Relaxed structures: R32 Ga7Te10(01-12) on Fm-3m PbS(110)

1 cell of Ga7Te10(01-12) on 6 of PbS(110), with [01-1-1] along [1-1-1]; the film is strained by +1.2% and +0.7% in the plane and −0.3% along its normal. The learned potential PET-MAD placed the film on the substrate, for up to three pairs of terminations. DFT then relaxed up to 6 Å on each side of the interface, with the rest of the substrate held and the rest of the film rigid, and the same atoms of each slab alone.

The interface (56 Ga, 66 Pb, 66 S and 80 Te atoms), relaxed in r2SCAN+rVV10:
268
Lattice="8.4066 5.9444 0 -8.4066 11.8888 0 0 0 64.8" pbc="T T F"
Pb 0.002 0.223 6.766
S -0.003 2.885 6.84
Pb -4.202 6.167 6.766
Pb 0.002 6.167 6.766
Pb 4.205 6.167 6.766
S -4.206 8.829 6.84
S -0.003 8.829 6.84
S 4.201 8.829 6.84
Pb -4.202 12.112 6.766
Pb 0.002 12.112 6.766
S -4.206 14.773 6.84
S -0.003 14.773 6.84
S -2.101 5.978 8.615
S 2.102 5.978 8.615
S 6.305 5.978 8.615
S -6.305 11.923 8.615
S -2.101 11.923 8.615
S 2.102 11.923 8.615
Pb -2.104 3.016 8.683
Pb 2.099 3.016 8.683
Pb -6.307 8.96 8.683
Pb -2.104 8.96 8.683
Pb 2.099 8.96 8.683
Pb -2.104 14.905 8.683
Pb -0.002 0.081 10.986
S 0.002 2.871 11.013
Pb -4.205 6.025 10.986
Pb -0.002 6.025 10.986
Pb 4.202 6.025 10.986
S -4.201 8.815 11.013
S 0.002 8.815 11.013
S 4.206 8.815 11.013
Pb -4.205 11.97 10.986
Pb -0.002 11.97 10.986
S -4.201 14.759 11.013
S 0.002 14.759 11.013
Pb -2.102 2.972 13.009
Pb 2.102 2.972 13.009
S -2.102 5.944 13.009
S 2.102 5.944 13.009
S 6.305 5.944 13.009
Pb -6.305 8.917 13.009
Pb -2.102 8.917 13.009
Pb 2.102 8.917 13.009
S -6.305 11.889 13.009
S -2.102 11.889 13.009
S 2.102 11.889 13.009
Pb -2.102 14.861 13.009
Pb 0 0 15.11
S 0 2.972 15.11
S 4.203 2.972 15.11
Pb -4.203 5.944 15.11
Pb 0 5.944 15.11
Pb 4.203 5.944 15.11
S -4.203 8.917 15.11
S 0 8.917 15.11
S 4.203 8.917 15.11
Pb -4.203 11.889 15.11
Pb 0 11.889 15.11
S 0 14.861 15.11
Pb -2.102 2.972 17.212
Pb 2.102 2.972 17.212
S -2.102 5.944 17.212
S 2.102 5.944 17.212
S 6.305 5.944 17.212
Pb -6.305 8.917 17.212
Pb -2.102 8.917 17.212
Pb 2.102 8.917 17.212
S -6.305 11.889 17.212
S -2.102 11.889 17.212
S 2.102 11.889 17.212
Pb -2.102 14.861 17.212
Pb 0 0 19.314
S 0 2.972 19.314
S 4.203 2.972 19.314
Pb -4.203 5.944 19.314
Pb 0 5.944 19.314
Pb 4.203 5.944 19.314
S -4.203 8.917 19.314
S 0 8.917 19.314
S 4.203 8.917 19.314
Pb -4.203 11.889 19.314
Pb 0 11.889 19.314
S 0 14.861 19.314
Pb -2.102 2.972 21.415
Pb 2.102 2.972 21.415
S -2.102 5.944 21.415
S 2.102 5.944 21.415
S 6.305 5.944 21.415
Pb -6.305 8.917 21.415
Pb -2.102 8.917 21.415
Pb 2.102 8.917 21.415
S -6.305 11.889 21.415
S -2.102 11.889 21.415
S 2.102 11.889 21.415
Pb -2.102 14.861 21.415
S -0.024 8.92 23.337
Pb 0.019 11.906 23.445
Pb -4.2 5.94 23.48
Pb 4.17 5.915 23.463
Pb 0.01 5.991 23.503
Pb -4.198 11.944 23.489
S -4.169 14.832 23.472
S -0.057 14.855 23.541
Pb 0.021 17.769 23.514
S 0.145 2.965 23.582
S -4.083 8.896 23.605
S 4.127 8.881 23.566
Pb 2.176 3.044 25.54
S 2.119 5.904 25.509
S 2.105 11.8 25.477
Pb 2.103 8.874 25.562
S -2.139 6.034 25.725
Pb -6.215 8.854 25.665
Pb -2.22 8.922 25.679
Pb 6.242 8.991 25.692
S -6.353 11.858 25.705
S -2.372 11.916 25.85
S 6.395 5.995 25.91
Pb -2.187 14.833 25.998
S 4.079 8.974 27.384
Pb -0.044 11.377 27.459
S 0.069 14.209 27.507
S 0.16 3.055 27.594
Pb 4.131 6.136 27.603
S -4.16 8.938 27.606
Pb 4.124 11.749 27.632
Pb 0.124 0.24 27.672
Pb -0.242 6.228 27.874
Pb -4.213 11.614 27.924
S 4.453 3.283 28.361
S 0.309 8.736 28.923
Ga -0.042 13.649 29.746
Ga -0.127 3.621 29.811
Te -2.313 4.905 29.803
Te -1.877 11.807 30.303
Te 2.299 12.766 30.343
Ga 5.115 4.172 30.358
Te -0.649 16.037 30.436
Te 4.779 6.771 30.65
Ga -0.576 9.507 30.845
Te 0.665 1.559 31.143
Te 1.11 5.522 31.507
Te -2.477 7.824 31.604
Te -5.552 10.706 32.163
Ga 6.66 7.552 32.334
Te -3.978 14.659 32.476
Ga 1.863 3.313 32.772
Ga 1.683 12.168 32.794
Ga 0.448 15.997 32.833
Ga -1.161 5.843 32.972
Te 1.144 9.6 32.963
Ga -3.961 9.059 33.368
Te 5.722 9.707 33.462
Te -0.271 13.673 33.836
Te 7.347 5.783 34.215
Ga 5.066 4.43 34.488
Te 3.49 6.569 34.511
Te -4.857 6.883 34.601
Te -2.475 10.579 34.916
Te 1.12 2.862 35.168
Ga -0.152 9.312 35.392
Te -0.763 6.699 35.551
Ga 1.497 5.326 35.783
Ga 1.517 14.122 35.771
Te -6.479 10.63 36.385
Te -3.023 14.634 36.4
Ga 4.205 7.265 37.009
Ga -4.039 10.169 37.013
Te 3.683 9.858 37.242
Ga 1.015 10.165 37.404
Te 6.653 6.819 37.624
Te 0.609 12.776 37.867
Te -3.548 7.798 38.152
Ga 3.874 3.562 38.334
Te 2.385 5.76 38.267
Te 1.887 1.835 38.83
Te -3.07 11.682 38.985
Te -1.269 4.838 39.38
Ga 2.56 13.661 39.481
Te 0.287 8.884 39.639
Ga 4.687 10.014 39.721
Ga -2.315 9.306 39.979
Ga 6.037 6.313 40.059
Ga -5.371 11.813 40.313
Te -2.832 15.605 40.395
Ga 0.322 3.159 40.555
Te 1.484 15.709 40.651
Te 4.042 7.81 41.059
Te 3.284 11.743 41.213
Ga 1.002 10.433 41.7
Te -0.592 12.562 41.769
Te -0.531 1.021 41.884
Te 1.815 4.696 42.159
Te -2.996 8.868 42.411
Ga 4.139 3.429 42.635
Te -4.879 12.705 42.794
Ga 5.808 8.24 43.014
Ga -2.619 11.332 43.026
Te -2.188 4.747 43.628
Te 1.268 8.751 43.643
Ga 0.252 4.286 44.255
Ga 0.089 13.271 44.252
Te -0.433 15.864 44.485
Ga 5.305 4.282 44.647
Te 2.537 12.825 44.867
Te 4.9 6.893 45.11
Te 0.743 1.915 45.395
Te -1.731 11.765 45.51
Ga -0.242 9.568 45.577
Te -2.229 7.841 46.073
Te 1.221 5.799 46.228
Te -5.385 10.845 46.623
Ga 6.85 7.778 46.724
Te -3.829 14.89 46.882
Ga 0.57 16.02 46.964
Ga 1.976 3.423 47.222
Ga 1.921 12.319 47.302
Ga -1.08 5.93 47.556
Te 1.458 9.723 47.638
Ga -3.794 9.166 47.798
Te -2.632 3.882 47.894
Te -0.074 13.816 48.302
Te 7.574 5.86 48.456
Ga 5.293 4.55 48.943
Te 3.698 6.68 49.012
Te -4.647 7.027 49.127
Te -2.301 10.702 49.402
Te 1.295 2.986 49.654
Ga 0.023 9.435 49.877
Te -0.589 6.823 50.037
Ga 1.671 5.45 50.269
Ga 1.692 14.246 50.257
Te -6.305 10.754 50.871
Te -2.848 14.758 50.886
Ga 4.38 7.389 51.495
Ga -3.864 10.292 51.498
Te 3.858 9.981 51.728
Ga 1.189 10.288 51.889
Te 6.827 6.943 52.11
Te 0.784 12.899 52.353
Te -3.373 7.921 52.638
Te 2.528 5.908 52.745
Ga 4.05 3.748 52.781
Te 2.058 2.024 53.321
Te -2.901 11.827 53.443
Ga 2.742 13.746 53.982
Te 0.511 9.081 54.134
Ga 4.692 10.009 54.27
Te -1.241 4.936 54.438
Ga -2.066 9.431 54.391
Ga 6.19 6.596 54.613
Ga -5.264 11.884 54.686
Te -2.57 15.77 54.797
Te -6.779 9.853 55.111
Ga 0.543 3.184 55.233
Te 4.119 7.867 55.627
Te 3.441 11.873 55.729
Ga 1.14 10.644 56.312
Te -0.375 1.074 56.441
Ga 3.869 3.374 56.382
Te -0.296 12.832 56.556
Te 1.871 4.819 56.824
Te -2.758 9.061 56.858
Ga -2.412 11.573 56.95
Ga -2.154 3.491 57.18
Te -4.733 12.785 57.219
Te 1.278 8.861 58.039

The strained slab of R32 Ga7Te10(01-12) alone (56 Ga and 80 Te atoms), relaxed in r2SCAN+rVV10:
136
Lattice="8.4066 5.9444 0 -8.4066 11.8888 0 0 0 43.2" pbc="T T F"
Te -2.243 4.858 6.965
Te -0.539 15.708 8.22
Ga -0.351 4.299 8.291
Te 4.798 6.868 8.456
Te -2.039 11.628 8.716
Te 2.399 12.495 8.651
Ga -0.048 13.205 8.697
Te 0.535 1.927 9.069
Ga 5.713 4.758 9.547
Te -2.471 7.692 9.805
Te 1.071 5.751 10.003
Ga -0.959 9.761 10.027
Ga 6.473 7.89 10.127
Te -5.458 10.775 10.42
Te -4.084 14.714 10.674
Ga 0.54 15.915 10.71
Ga 1.718 3.345 10.992
Ga 1.833 12.175 11.137
Ga -1.218 5.866 11.345
Te 1.247 9.581 11.364
Ga -3.985 9.026 11.611
Te 5.597 9.793 11.624
Te 7.148 5.706 11.836
Te -0.209 13.691 12.015
Ga 4.953 4.363 12.776
Te 3.485 6.581 12.8
Te -4.796 6.897 12.966
Te -2.478 10.575 13.202
Te 1.117 2.858 13.454
Ga -0.155 9.308 13.677
Te -0.766 6.695 13.836
Ga 1.494 5.322 14.069
Ga 1.514 14.118 14.056
Te -6.482 10.626 14.671
Te -3.026 14.63 14.685
Ga 4.202 7.261 15.294
Ga -4.042 10.165 15.298
Te 3.68 9.854 15.527
Ga 1.012 10.161 15.689
Te 6.65 6.815 15.909
Te 0.606 12.772 16.152
Te -3.551 7.794 16.437
Ga 3.871 3.558 16.619
Te 2.382 5.755 16.552
Te 1.884 1.831 17.115
Te -3.073 11.678 17.27
Te -1.272 4.835 17.665
Ga 2.557 13.657 17.766
Te 0.284 8.88 17.925
Ga 4.684 10.01 18.006
Ga 6.034 6.309 18.345
Ga -2.318 9.302 18.264
Ga -5.374 11.809 18.599
Te -2.835 15.601 18.68
Ga 0.319 3.155 18.84
Te 1.481 15.705 18.937
Te 4.039 7.806 19.345
Te 3.281 11.739 19.498
Ga 0.999 10.429 19.985
Te -0.595 12.558 20.055
Te -0.534 1.017 20.169
Te 1.812 4.692 20.445
Te -2.999 8.864 20.696
Ga 4.136 3.425 20.92
Te -4.882 12.701 21.079
Ga 5.805 8.236 21.299
Ga -2.622 11.328 21.312
Te -2.191 4.744 21.913
Te 1.265 8.747 21.928
Ga 0.249 4.282 22.541
Ga 0.086 13.267 22.537
Te -0.436 15.86 22.77
Ga 5.303 4.278 22.932
Te 2.534 12.822 23.152
Te 4.897 6.889 23.395
Te 0.74 1.911 23.68
Te -1.734 11.761 23.795
Ga -0.245 9.564 23.862
Te -2.232 7.837 24.358
Te 1.218 5.795 24.513
Te -5.388 10.841 24.908
Ga 6.847 7.774 25.009
Te -3.832 14.886 25.168
Ga 0.567 16.016 25.249
Ga 1.973 3.419 25.507
Ga 1.918 12.315 25.587
Ga -1.083 5.926 25.842
Te 1.455 9.719 25.923
Ga -3.797 9.162 26.083
Te -2.635 3.878 26.18
Te -0.077 13.812 26.587
Te 7.571 5.856 26.741
Ga 5.29 4.546 27.228
Te 3.696 6.676 27.297
Te -4.65 7.023 27.412
Te -2.304 10.698 27.687
Te 1.292 2.982 27.939
Ga 0.02 9.431 28.163
Te -0.592 6.819 28.322
Ga 1.689 14.242 28.542
Ga 1.668 5.446 28.555
Te -6.308 10.749 29.157
Te -2.851 14.754 29.171
Ga 4.377 7.385 29.78
Ga -3.867 10.288 29.784
Te 3.855 9.977 30.013
Ga 1.186 10.284 30.175
Te 6.824 6.939 30.395
Te 0.781 12.895 30.638
Te -3.376 7.917 30.923
Te 2.525 5.904 31.031
Ga 4.047 3.744 31.067
Te 2.055 2.02 31.606
Te -2.904 11.823 31.728
Ga 2.739 13.742 32.268
Te 0.508 9.077 32.419
Ga 4.689 10.005 32.556
Te -1.244 4.932 32.723
Ga -2.069 9.427 32.677
Ga 6.187 6.592 32.898
Ga -5.267 11.88 32.971
Te -2.573 15.766 33.082
Te -6.782 9.849 33.396
Ga 0.54 3.18 33.518
Te 4.116 7.863 33.912
Te 3.438 11.868 34.014
Ga 1.137 10.64 34.597
Te -0.378 1.07 34.726
Ga 3.866 3.37 34.668
Te -0.299 12.828 34.841
Te 1.868 4.815 35.109
Te -2.761 9.057 35.143
Ga -2.415 11.569 35.235
Ga -2.157 3.487 35.465
Te -4.736 12.781 35.504
Te 1.275 8.857 36.324
